Relaxed structures from a DFT study of interstitial O in a stack of amorphous SiO2 between Mo(110) electrodes with 1.8 more O per nm²

They can include metastable forms and reference structures, such as a clean host or a free molecule. Learned potentials proposed many of the starting structures, and made any amorphous part.

A periodic cell (Mo80O89Si42), relaxed in r2SCAN:
211
Lattice="10.3305 0 0 -0.961 10.8722 0 0.6395 -0.0669 28.3016" pbc="T T T"
Mo 0.232 2.511 0.017
Mo 7.995 3.1 0.039
Mo 5.288 3.799 0.041
Mo 2.757 4.301 0.021
Mo 5.062 6.434 0.011
Mo 2.416 7.2 0.043
Mo -0.279 7.779 0.005
Mo 8.178 0.448 0.061
Mo 2.953 1.726 0.093
Mo 7.318 8.531 0.108
Mo 2.073 9.842 0.084
Mo -0.451 10.747 0.056
Mo 7.695 5.823 0.15
Mo 4.376 0.004 2.154
Mo 9.357 1.394 2.21
Mo 6.723 2.092 2.205
Mo 4.134 2.746 2.227
Mo 1.443 3.447 2.208
Mo 9.133 4.11 2.237
Mo 6.497 4.802 2.2
Mo 3.852 5.488 2.179
Mo 1.19 6.159 2.223
Mo 8.901 6.827 2.21
Mo 6.208 7.537 2.181
Mo 3.612 8.187 2.211
Mo 0.963 8.895 2.182
Mo 8.666 9.546 2.176
Mo 5.998 10.271 2.186
Mo 1.676 0.751 2.264
Mo 8.176 0.391 4.427
Mo 5.543 1.053 4.44
Mo 2.886 1.721 4.439
Mo 7.941 3.101 4.43
Mo 2.644 4.454 4.435
Mo 7.689 5.82 4.437
Mo 5.042 6.482 4.425
Mo 2.411 7.189 4.432
Mo -0.233 7.86 4.44
Mo 7.443 8.547 4.425
Mo 4.814 9.207 4.417
Mo 2.165 9.901 4.436
Mo -0.478 10.578 4.431
Mo 0.225 2.438 4.477
Mo 5.294 3.773 4.452
Mo 0.013 5.147 4.464
Mo 4.357 0.026 6.635
Mo 6.256 7.531 6.618
Mo 0.992 8.89 6.643
Mo 1.66 0.744 6.691
Mo 9.385 1.411 6.687
Mo 6.724 2.078 6.711
Mo 4.069 2.771 6.682
Mo 1.445 3.444 6.67
Mo 9.123 4.127 6.7
Mo 6.489 4.781 6.655
Mo 3.827 5.496 6.66
Mo 1.2 6.14 6.716
Mo 8.888 6.86 6.658
Mo 3.613 8.16 6.65
Mo 8.66 9.58 6.711
Mo 6.019 10.216 6.692
Mo 2.185 9.917 8.748
Mo 5.503 1.097 8.823
Mo 2.924 1.646 8.776
Mo -0.033 5.099 8.818
Mo 7.684 5.93 8.776
Mo 5.127 6.496 8.756
Mo 4.863 9.281 8.838
Mo 8.193 0.462 8.897
Mo 0.154 2.505 8.919
Mo 7.851 3.064 8.877
Mo 5.21 3.904 8.913
Mo 2.579 4.371 8.948
Mo 2.527 7.298 8.927
Mo -0.239 7.896 8.853
Mo -0.459 10.43 8.895
Mo 7.413 8.475 8.959
O 1.814 2.754 10.033
O 5.603 10.762 10.039
O 9.351 6.276 10.319
O 9.802 0.655 10.424
O 6.431 3.133 10.553
O 4.124 6.938 10.562
Si 1.203 8.71 10.817
Si 4.27 5.323 10.915
O 7.158 8.443 10.881
O 2.696 4.978 11.341
O 1.754 9.862 11.848
Si 9.803 6.506 11.899
O 0.671 7.602 11.915
Si 6.522 3.868 12.016
Si 9.792 0.556 12.063
O 8.111 4.354 12.232
O 5.296 4.928 12.158
O 0.24 5.141 12.414
Si 7.641 8.551 12.406
O 0.919 0.86 12.617
O 8.86 1.737 12.636
O 8.449 9.954 12.574
Si 1.79 4.7 12.656
O 8.578 7.226 12.712
O 4.043 9.894 13.016
O 1.994 3.16 13.083
O 6.692 2.884 13.335
Si 8.34 3.097 13.324
Si 2.454 10.105 13.276
O 6.408 8.657 13.457
Si 1.777 1.678 13.687
O 3.102 0.75 13.831
O 2.39 5.588 13.851
Si 5.128 9.386 14.109
O 1.982 9.031 14.419
O 9.223 3.458 14.631
O 5.483 10.735 14.942
O 1 1.907 15.106
O 4.391 8.316 15.081
Si 2.385 5.33 15.444
O 5.345 2.362 15.497
Si 2.856 8.323 15.605
Si 0.102 3.134 15.713
O 3.755 4.544 15.808
O 1.07 4.446 15.879
Si 6.245 1.079 15.96
O 2.353 6.839 16.039
O 7.735 1.568 16.328
Si 4.911 3.616 16.432
O 6.275 4.438 16.84
O 2.767 9.256 16.922
O 9.811 2.692 17.165
O 5.56 0.615 17.356
O 5.237 6.78 17.364
Si 8.692 1.574 17.623
O 0.339 9.799 17.702
O 9.357 0.122 17.833
O 4.303 2.976 17.793
Si 6.396 5.691 17.861
Si 1.893 9.983 18.049
O 7.944 6.155 18.086
O 3.143 0.692 18.24
Si 4.546 1.47 18.307
Si 9.379 10.023 18.642
Si 4.464 6.637 18.821
O 8.709 8.564 18.846
O 2.897 6.196 18.905
O 7.829 1.803 19.003
O 0.183 6.599 19.089
Si 8.915 6.984 19.129
O 5.572 5.491 19.299
O 2.227 9.322 19.465
O 4.705 8.034 19.555
O 5.256 1.534 19.757
Si 1.583 6.275 19.893
Si 6.792 1.119 20.079
O 5.871 10.364 20.114
O 9.815 10.709 20.056
O 8.366 6.699 20.617
O 1.383 4.875 20.684
Si 5.199 9.02 20.719
O 1.954 7.359 21.043
Si 2.313 8.94 21.018
O 7.136 1.65 21.558
O 6.351 8.278 21.57
O 3.816 9.29 21.562
Si -0.209 10.527 21.645
Si 7.396 7.06 21.841
O 1.169 9.704 21.851
Si 1.253 4.346 22.201
O 8.79 9.788 22.213
O 10.258 3.409 22.343
O 6.57 5.756 22.258
O 0.983 1.02 22.477
O 2.508 3.366 22.608
Si 7.413 1.55 23.129
O 8.274 7.469 23.142
O 4.88 4.19 23.236
Si 10.352 2.061 23.26
O 1.23 5.582 23.257
O 8.968 1.24 23.413
Si 5.77 5.47 23.615
Si 8.426 9.01 23.586
O 7.214 2.998 23.784
Si 3.549 3.529 23.832
O 6.473 0.476 23.891
O 4.836 6.695 24.062
O 7.092 9.398 24.429
O 9.747 9.232 24.506
O 3.968 2.244 24.728
O 0.486 2.552 24.741
O 4.373 9.105 24.718
Si 1.748 5.654 24.813
O 2.935 4.559 24.914
O 6.771 5.212 24.888
Si 5.675 10.077 24.89
O 2.439 7.138 25.042
Si 4.029 7.574 25.142
Si 7.218 3.7 25.219
O 0.443 5.087 25.67
O 8.644 3.537 25.981
Si 10.365 3.467 26.051
Si 9.832 9.284 26.096
O 6.067 3.004 26.157
Si 4.466 2.362 26.303
O 5.709 10.472 26.471
O 4.584 7.41 26.697
O 9.219 7.912 26.748
O 9.072 10.574 26.74
O 0.987 9.374 26.811
O 2.414 5.578 27.215
Mo 5.453 9.098 28.14
Mo 6.157 0.865 28.228
Mo 0.717 5.141 28.277

A periodic cell (Mo80O89Si42), relaxed in r2SCAN:
211
Lattice="10.3305 0 0 -0.961 10.8722 0 0.6395 -0.0669 28.3016" pbc="T T T"
Mo 8.181 0.394 0.035
Mo 0.234 2.472 0.009
Mo 7.991 3.066 0.038
Mo 5.285 3.756 0.026
Mo 2.765 4.265 0.01
Mo 5.072 6.393 0.005
Mo 2.416 7.165 0.03
Mo -0.291 7.731 0.002
Mo -0.461 10.732 0.045
Mo 2.947 1.682 0.084
Mo 7.692 5.776 0.142
Mo 7.328 8.495 0.112
Mo 2.074 9.781 0.05
Mo 3.412 10.835 2.145
Mo 1.676 0.705 2.249
Mo 9.351 1.352 2.201
Mo 6.721 2.05 2.185
Mo 4.129 2.702 2.22
Mo 1.435 3.406 2.198
Mo 9.132 4.07 2.228
Mo 6.494 4.755 2.204
Mo 3.85 5.436 2.166
Mo 1.19 6.115 2.215
Mo 8.899 6.781 2.2
Mo 6.203 7.484 2.165
Mo 3.607 8.141 2.198
Mo 0.962 8.855 2.164
Mo 8.659 9.499 2.165
Mo 5.992 10.232 2.173
Mo 8.168 0.348 4.417
Mo 5.533 1.006 4.418
Mo 2.872 1.688 4.418
Mo 7.936 3.046 4.432
Mo 5.287 3.722 4.447
Mo 2.641 4.404 4.429
Mo 7.678 5.768 4.434
Mo 5.033 6.446 4.419
Mo 2.401 7.134 4.405
Mo -0.241 7.802 4.42
Mo 7.443 8.499 4.404
Mo 4.819 9.153 4.391
Mo 2.163 9.85 4.422
Mo -0.486 10.546 4.425
Mo 0.226 2.396 4.458
Mo 0.003 5.093 4.46
Mo 4.335 0.001 6.555
Mo 3.803 5.442 6.642
Mo 6.267 7.474 6.621
Mo 3.587 8.133 6.644
Mo 0.964 8.827 6.608
Mo 8.664 9.511 6.642
Mo 6.002 10.163 6.643
Mo 1.659 0.699 6.674
Mo 9.362 1.349 6.715
Mo 6.712 2.036 6.709
Mo 4.071 2.705 6.694
Mo 1.431 3.389 6.669
Mo 9.093 4.1 6.71
Mo 6.475 4.734 6.651
Mo 1.189 6.099 6.703
Mo 8.867 6.822 6.662
Mo 5.04 6.477 8.705
Mo 4.778 9.233 8.722
Mo 2.167 9.858 8.721
Mo 8.255 0.283 8.843
Mo 5.562 1.001 8.836
Mo 2.979 1.599 8.782
Mo -0.083 5.065 8.79
Mo -0.31 7.852 8.789
Mo 0.158 2.491 8.913
Mo 7.877 3.06 8.922
Mo 2.559 4.309 8.946
Mo 7.588 5.782 8.911
Mo 2.452 7.222 8.9
Mo -0.43 10.385 8.881
Mo 5.177 3.972 8.953
Mo 7.34 8.522 8.952
O 7.132 1.494 10.014
O 1.838 2.69 10.022
O 9.915 0.803 10.346
O 9.279 6.267 10.31
O 6.814 4.083 10.442
O 3.989 6.975 10.49
Si 1.178 8.975 10.79
Si 4.202 5.381 10.915
O 7.012 8.394 10.869
O 2.663 4.956 11.361
O 0.75 7.614 11.623
Si 9.803 6.625 11.846
Si 9.742 0.787 11.984
O 1.64 9.923 12.028
Si 6.622 4.325 12.059
O 5.255 5.182 12.197
Si 7.574 8.72 12.336
O 9.046 2.188 12.42
O 0.235 5.291 12.449
O 8.082 10.269 12.392
O 8.127 4.849 12.552
O 8.713 7.565 12.643
Si 1.745 4.736 12.676
O 0.793 0.798 12.782
O 6.763 3.07 13.125
O 1.819 3.177 13.082
O 3.997 9.968 13.078
Si 8.399 3.369 13.315
O 6.383 8.69 13.442
Si 2.415 10.18 13.395
Si 1.684 1.709 13.752
O 3.046 0.835 13.914
O 2.404 5.584 13.865
Si 5.132 9.444 14.117
O 1.993 9.112 14.562
O 9.203 3.544 14.709
O 5.563 10.797 14.903
O 4.425 8.387 15.122
O 0.958 1.963 15.19
O 5.482 2.432 15.446
Si 2.419 5.348 15.46
Si 2.906 8.355 15.684
Si 0.09 3.211 15.784
O 3.796 4.555 15.783
Si 6.324 1.121 15.942
O 1.094 4.497 15.929
O 2.412 6.854 16.054
O 7.812 1.564 16.361
Si 4.982 3.656 16.393
O 6.32 4.512 16.806
O 2.844 9.209 17.051
O 9.806 2.783 17.244
O 5.584 0.64 17.3
O 5.246 6.833 17.379
Si 8.738 1.607 17.675
O 4.377 3.001 17.746
O 0.398 9.757 17.773
O 9.463 0.184 17.88
Si 6.416 5.744 17.852
O 7.961 6.216 18.077
Si 1.945 10.011 18.106
O 3.159 0.736 18.157
Si 4.574 1.49 18.257
Si 9.436 10.042 18.694
Si 4.473 6.649 18.833
O 2.909 6.199 18.902
O 8.719 8.605 18.896
O 7.838 1.794 19.034
O 0.2 6.633 19.076
Si 8.934 7.018 19.136
O 5.593 5.502 19.282
O 4.694 8.024 19.61
O 2.314 9.492 19.569
O 5.255 1.523 19.72
Si 1.593 6.297 19.886
Si 6.781 1.111 20.089
O 5.864 10.357 20.132
O -0.443 10.717 20.105
O 8.393 6.686 20.618
O 1.384 4.904 20.684
Si 5.216 9.011 20.76
O 1.965 7.399 21.014
Si 2.354 8.971 21.08
O 7.089 1.647 21.572
O 6.395 8.276 21.576
O 3.86 9.264 21.648
Si -0.167 10.525 21.697
Si 7.425 7.047 21.845
O 1.204 9.698 21.939
Si 1.26 4.359 22.197
O 8.82 9.783 22.228
O 10.27 3.413 22.334
O 6.587 5.748 22.251
O 1.011 1.024 22.518
O 2.516 3.378 22.595
Si 7.412 1.547 23.134
O 8.306 7.45 23.144
O 4.887 4.186 23.224
Si 10.357 2.07 23.261
O 1.237 5.591 23.257
O 8.974 1.246 23.382
Si 5.776 5.466 23.603
Si 8.455 8.99 23.592
O 7.218 2.997 23.785
Si 3.555 3.528 23.823
O 6.497 0.465 23.915
O 4.839 6.695 24.036
O 7.122 9.382 24.434
O 9.783 9.202 24.503
O 3.968 2.241 24.718
O 0.478 2.562 24.743
O 4.404 9.095 24.749
Si 1.755 5.654 24.814
O 2.941 4.558 24.904
O 6.769 5.214 24.883
Si 5.71 10.064 24.907
O 2.453 7.136 25.046
Si 4.047 7.559 25.143
Si 7.216 3.702 25.218
O 0.444 5.09 25.665
O 8.64 3.542 25.981
O 6.063 3.002 26.146
Si 10.358 3.474 26.052
Si 9.851 9.27 26.092
Si 4.464 2.351 26.298
O 5.765 10.459 26.488
O 4.604 7.358 26.69
O 9.219 7.907 26.74
O 9.098 10.579 26.704
O 1.001 9.356 26.821
O 2.419 5.543 27.205
Mo 5.427 9.065 28.147
Mo 6.141 0.83 28.229
Mo 0.721 5.105 28.269

A periodic cell (Mo80O89Si42), relaxed in r2SCAN:
211
Lattice="10.3305 0 0 -0.961 10.8722 0 0.6395 -0.0669 28.3016" pbc="T T T"
Mo 8.172 0.406 0.044
Mo 0.234 2.482 0.017
Mo 7.996 3.073 0.042
Mo 5.287 3.767 0.035
Mo 2.768 4.279 0.022
Mo 5.071 6.415 0.014
Mo 2.417 7.184 0.045
Mo -0.287 7.74 0.007
Mo 2.95 1.702 0.089
Mo 7.69 5.787 0.148
Mo 7.332 8.499 0.102
Mo 2.074 9.809 0.071
Mo -0.457 10.732 0.053
Mo 3.41 10.848 2.15
Mo 9.353 1.363 2.211
Mo 6.718 2.062 2.196
Mo 4.126 2.714 2.23
Mo 1.435 3.417 2.212
Mo 9.129 4.08 2.23
Mo 6.493 4.767 2.206
Mo 3.848 5.447 2.173
Mo 1.188 6.127 2.226
Mo 8.899 6.794 2.205
Mo 6.203 7.498 2.177
Mo 3.607 8.155 2.204
Mo 0.959 8.867 2.179
Mo 8.655 9.513 2.167
Mo 5.998 10.238 2.181
Mo 1.673 0.716 2.26
Mo 8.173 0.36 4.421
Mo 5.534 1.024 4.437
Mo 2.878 1.694 4.432
Mo 7.936 3.065 4.441
Mo 2.644 4.421 4.443
Mo 7.683 5.779 4.436
Mo 5.037 6.458 4.426
Mo 2.408 7.144 4.425
Mo -0.242 7.828 4.428
Mo 7.453 8.51 4.415
Mo 4.809 9.176 4.406
Mo 2.167 9.86 4.428
Mo -0.477 10.562 4.438
Mo 0.226 2.417 4.452
Mo 5.286 3.738 4.454
Mo 0.002 5.117 4.469
Mo 4.338 0.006 6.609
Mo 6.247 7.488 6.598
Mo 0.977 8.857 6.624
Mo 6.025 10.17 6.647
Mo 1.632 0.71 6.663
Mo 9.358 1.369 6.692
Mo 6.699 2.046 6.712
Mo 4.051 2.722 6.698
Mo 1.424 3.396 6.676
Mo 9.1 4.096 6.718
Mo 6.473 4.741 6.661
Mo 3.815 5.443 6.681
Mo 1.185 6.125 6.698
Mo 8.868 6.831 6.679
Mo 3.605 8.14 6.655
Mo 8.649 9.532 6.686
Mo 5.099 6.459 8.73
Mo 4.808 9.219 8.745
Mo 2.147 9.879 8.722
Mo 8.22 0.488 8.833
Mo 5.583 0.937 8.794
Mo 2.943 1.634 8.846
Mo -0.042 5.119 8.818
Mo 7.626 5.917 8.789
Mo -0.249 7.881 8.844
Mo 0.195 2.484 8.91
Mo 7.876 3.031 8.896
Mo 2.491 4.431 8.924
Mo 2.451 7.259 8.928
Mo 7.357 8.511 8.944
Mo -0.412 10.429 8.889
Mo 5.186 3.861 9.021
O 4.536 2.109 10.008
O 1.823 2.822 10.039
O 9.32 6.289 10.322
O 9.857 0.745 10.376
O 6.732 3.628 10.549
O 4.084 6.96 10.506
Si 1.194 8.782 10.819
Si 4.258 5.361 10.938
O 7.071 8.524 10.866
O 2.704 5.008 11.384
Si 9.784 6.557 11.898
O 0.69 7.618 11.867
O 1.75 9.893 11.886
Si 9.785 0.712 12.022
Si 6.617 4.144 12.085
O 5.305 5.092 12.205
O 0.246 5.207 12.431
Si 7.601 8.678 12.374
O 9.016 2.052 12.501
O 8.149 4.695 12.474
O 8.241 10.17 12.516
O 0.897 0.824 12.688
Si 1.78 4.73 12.681
O 8.614 7.416 12.67
O 4.046 9.94 13.038
O 1.927 3.176 13.084
O 6.781 3.008 13.279
Si 2.456 10.144 13.305
Si 8.421 3.287 13.356
O 6.397 8.681 13.461
Si 1.763 1.698 13.713
O 3.103 0.791 13.855
O 2.386 5.594 13.888
Si 5.138 9.428 14.124
O 1.997 9.067 14.453
O 9.263 3.521 14.713
O 5.531 10.779 14.934
O 1.018 1.933 15.15
O 4.41 8.366 15.107
O 5.416 2.408 15.479
Si 2.42 5.352 15.48
Si 2.877 8.356 15.632
Si 0.144 3.164 15.779
O 3.807 4.581 15.809
Si 6.292 1.115 15.96
O 1.125 4.463 15.957
O 2.388 6.866 16.061
O 7.78 1.59 16.354
Si 4.963 3.648 16.424
O 6.322 4.471 16.841
O 2.791 9.274 16.956
O 9.847 2.711 17.225
O 5.58 0.642 17.338
O 5.266 6.805 17.369
Si 8.722 1.591 17.659
O 0.363 9.811 17.729
O 4.347 3.002 17.778
O 9.381 0.137 17.867
Si 6.43 5.72 17.865
O 7.977 6.185 18.087
Si 1.916 10.016 18.071
O 3.158 0.73 18.22
Si 4.569 1.494 18.293
Si 9.406 10.038 18.672
Si 4.49 6.652 18.825
O 2.926 6.201 18.906
O 8.737 8.581 18.884
O 7.845 1.816 19.03
O 0.213 6.614 19.091
Si 8.947 6.998 19.142
O 5.606 5.513 19.302
O 2.265 9.389 19.498
O 4.714 8.05 19.562
O 5.267 1.54 19.748
Si 1.612 6.285 19.895
Si 6.799 1.129 20.091
O 5.886 10.373 20.124
O -0.477 10.726 20.081
O 8.396 6.687 20.625
O 1.408 4.889 20.689
Si 5.221 9.026 20.729
O 1.983 7.378 21.035
Si 2.344 8.958 21.038
O 7.117 1.657 21.575
O 6.382 8.278 21.562
O 3.848 9.292 21.588
Si -0.179 10.531 21.669
Si 7.418 7.056 21.842
O 1.196 9.706 21.883
Si 1.273 4.352 22.203
O 8.816 9.787 22.22
O 10.279 3.412 22.34
O 6.583 5.757 22.257
O 1.009 1.023 22.502
O 2.527 3.371 22.608
Si 7.423 1.555 23.14
O 8.293 7.464 23.144
O 4.898 4.189 23.243
Si 10.365 2.067 23.263
O 1.248 5.586 23.261
O 8.982 1.244 23.397
Si 5.783 5.474 23.614
Si 8.449 9.005 23.589
O 7.235 3.005 23.791
Si 3.565 3.528 23.836
O 6.496 0.48 23.916
O 4.846 6.699 24.055
O 7.116 9.396 24.432
O 9.775 9.22 24.504
O 3.979 2.24 24.729
O 0.487 2.558 24.747
O 4.399 9.104 24.743
Si 1.762 5.653 24.819
O 2.948 4.558 24.917
O 6.785 5.223 24.888
Si 5.703 10.075 24.906
O 2.454 7.138 25.051
Si 4.046 7.569 25.149
Si 7.227 3.71 25.224
O 0.453 5.089 25.671
O 8.65 3.548 25.992
Si 10.37 3.472 26.057
Si 9.852 9.272 26.093
O 6.07 3.015 26.151
Si 4.478 2.353 26.306
O 5.753 10.467 26.489
O 4.598 7.385 26.701
O 9.232 7.901 26.737
O 9.086 10.564 26.726
O 1.002 9.365 26.818
O 2.425 5.555 27.219
Mo 5.455 9.073 28.15
Mo 6.141 0.843 28.24
Mo 0.723 5.115 28.281

A periodic cell (Mo80O89Si42), relaxed in r2SCAN:
211
Lattice="10.3305 0 0 -0.961 10.8722 0 0.6395 -0.0669 28.3016" pbc="T T T"
Mo 0.236 2.495 0.011
Mo 7.995 3.082 0.033
Mo 5.291 3.783 0.025
Mo 2.769 4.29 0.011
Mo 5.07 6.424 0.004
Mo 2.419 7.192 0.044
Mo -0.278 7.756 0.001
Mo 8.181 0.432 0.053
Mo 2.956 1.711 0.088
Mo 7.697 5.808 0.14
Mo 7.318 8.522 0.093
Mo 2.069 9.829 0.07
Mo -0.45 10.729 0.051
Mo 3.42 10.864 2.147
Mo 9.359 1.377 2.204
Mo 6.727 2.084 2.196
Mo 4.133 2.731 2.221
Mo 1.442 3.433 2.202
Mo 9.141 4.095 2.221
Mo 6.499 4.787 2.196
Mo 3.855 5.468 2.164
Mo 1.194 6.147 2.217
Mo 8.904 6.809 2.195
Mo 6.209 7.521 2.169
Mo 3.616 8.173 2.201
Mo 0.967 8.882 2.179
Mo 8.67 9.53 2.167
Mo 6.001 10.26 2.177
Mo 1.681 0.732 2.256
Mo 8.183 0.372 4.413
Mo 5.538 1.041 4.428
Mo 2.888 1.708 4.433
Mo 7.943 3.068 4.436
Mo 5.293 3.76 4.44
Mo 2.648 4.44 4.425
Mo 7.696 5.799 4.417
Mo 5.039 6.48 4.421
Mo 2.41 7.163 4.417
Mo -0.225 7.842 4.43
Mo 7.457 8.529 4.408
Mo 4.814 9.196 4.412
Mo 2.167 9.877 4.431
Mo -0.483 10.576 4.432
Mo 0.235 2.427 4.46
Mo 0.008 5.132 4.456
Mo 4.352 0.032 6.622
Mo 6.484 4.759 6.639
Mo 3.823 5.482 6.647
Mo 6.269 7.497 6.577
Mo 0.982 8.88 6.625
Mo 1.666 0.722 6.689
Mo 9.367 1.389 6.714
Mo 6.72 2.086 6.68
Mo 4.068 2.761 6.675
Mo 1.433 3.425 6.67
Mo 9.12 4.124 6.694
Mo 1.204 6.141 6.703
Mo 8.881 6.847 6.658
Mo 3.601 8.179 6.679
Mo 8.67 9.551 6.68
Mo 6.027 10.213 6.661
Mo 5.125 6.461 8.719
Mo 4.904 9.165 8.747
Mo 8.254 0.453 8.806
Mo 5.46 1.057 8.801
Mo 2.871 1.722 8.753
Mo -0.051 5.091 8.812
Mo 7.665 5.923 8.771
Mo -0.23 7.894 8.844
Mo 2.22 9.957 8.848
Mo 0.111 2.539 8.937
Mo 7.795 3.078 8.883
Mo 5.207 3.873 8.922
Mo 2.576 4.383 8.942
Mo 2.426 7.245 8.898
Mo 7.356 8.571 8.943
Mo -0.397 10.41 8.909
O 1.783 2.776 10.043
O 3.912 10.397 9.968
O 9.315 6.287 10.302
O 9.8 0.708 10.382
O 4.066 6.985 10.487
O 6.456 3.251 10.59
Si 1.114 8.765 10.836
Si 4.245 5.381 10.899
O 7.114 8.489 10.874
O 2.683 5.022 11.348
Si 9.765 6.511 11.888
O 0.652 7.59 11.891
O 1.693 9.86 11.904
Si 9.764 0.635 12.027
Si 6.521 3.995 12.039
O 5.279 5.039 12.156
O 8.103 4.494 12.28
O 0.221 5.155 12.408
Si 7.614 8.608 12.391
O 8.369 10.046 12.544
O 0.891 0.896 12.607
O 8.867 1.862 12.568
Si 1.775 4.729 12.658
O 8.567 7.294 12.691
O 4.013 9.915 13.042
O 1.983 3.187 13.081
O 6.696 2.985 13.34
Si 8.344 3.192 13.32
Si 2.426 10.117 13.307
O 6.388 8.682 13.454
Si 1.753 1.704 13.682
O 3.07 0.768 13.843
O 2.361 5.615 13.86
Si 5.112 9.403 14.119
O 1.968 9.049 14.461
O 9.22 3.505 14.643
O 5.484 10.748 14.948
O 0.976 1.93 15.101
O 4.387 8.329 15.093
O 5.349 2.373 15.49
Si 2.38 5.345 15.451
Si 2.856 8.335 15.631
Si 0.094 3.16 15.723
O 3.755 4.554 15.792
O 1.071 4.461 15.898
Si 6.247 1.094 15.963
O 2.357 6.848 16.059
O 7.738 1.581 16.332
Si 4.912 3.63 16.421
O 6.274 4.455 16.827
O 2.781 9.261 16.952
O 9.805 2.712 17.174
O 5.559 0.633 17.359
O 5.23 6.793 17.361
Si 8.692 1.587 17.628
O 0.345 9.81 17.707
O 9.364 0.138 17.836
O 4.305 2.994 17.785
Si 6.392 5.705 17.852
O 7.942 6.17 18.074
Si 1.897 10.002 18.062
O 3.141 0.713 18.237
Si 4.544 1.49 18.306
Si 9.382 10.033 18.643
Si 4.458 6.642 18.819
O 8.71 8.575 18.842
O 2.893 6.196 18.906
O 7.825 1.809 19.006
O 0.18 6.607 19.084
Si 8.913 6.995 19.121
O 5.573 5.498 19.29
O 2.227 9.357 19.485
O 4.691 8.037 19.56
O 5.253 1.553 19.757
Si 1.578 6.28 19.893
Si 6.786 1.125 20.078
O 5.854 10.368 20.107
O 9.819 10.712 20.061
O 8.36 6.704 20.607
O 1.374 4.884 20.688
Si 5.191 9.024 20.721
O 1.949 7.368 21.039
Si 2.311 8.948 21.03
O 7.136 1.645 21.558
O 6.35 8.284 21.564
O 3.815 9.29 21.575
Si -0.21 10.529 21.65
Si 7.391 7.063 21.832
O 1.165 9.704 21.869
Si 1.248 4.351 22.204
O 6.561 5.76 22.245
O 8.787 9.793 22.214
O 10.253 3.412 22.346
O 0.981 1.025 22.478
O 2.504 3.37 22.605
Si 7.414 1.549 23.129
O 8.271 7.467 23.133
O 4.879 4.189 23.23
Si 10.351 2.064 23.262
O 1.225 5.582 23.265
O 8.968 1.242 23.419
Si 5.768 5.471 23.605
Si 8.426 9.006 23.583
O 7.213 3.001 23.774
Si 3.548 3.528 23.828
O 6.475 0.476 23.893
O 4.832 6.693 24.054
O 7.093 9.395 24.427
O 9.75 9.219 24.5
O 3.967 2.241 24.721
O 0.49 2.555 24.741
O 4.374 9.104 24.716
Si 1.75 5.652 24.818
O 2.936 4.557 24.912
O 6.776 5.217 24.873
Si 5.677 10.075 24.888
O 2.441 7.137 25.045
Si 4.031 7.572 25.14
Si 7.22 3.704 25.208
O 0.447 5.087 25.682
O 8.644 3.539 25.971
O 6.065 3.012 26.143
Si 10.363 3.464 26.052
Si 9.839 9.267 26.09
Si 4.469 2.358 26.297
O 5.713 10.467 26.469
O 4.592 7.407 26.691
O 9.226 7.895 26.74
O 9.075 10.555 26.734
O 0.994 9.361 26.803
O 2.429 5.568 27.211
Mo 5.456 9.086 28.133
Mo 6.152 0.854 28.221
Mo 0.721 5.124 28.261
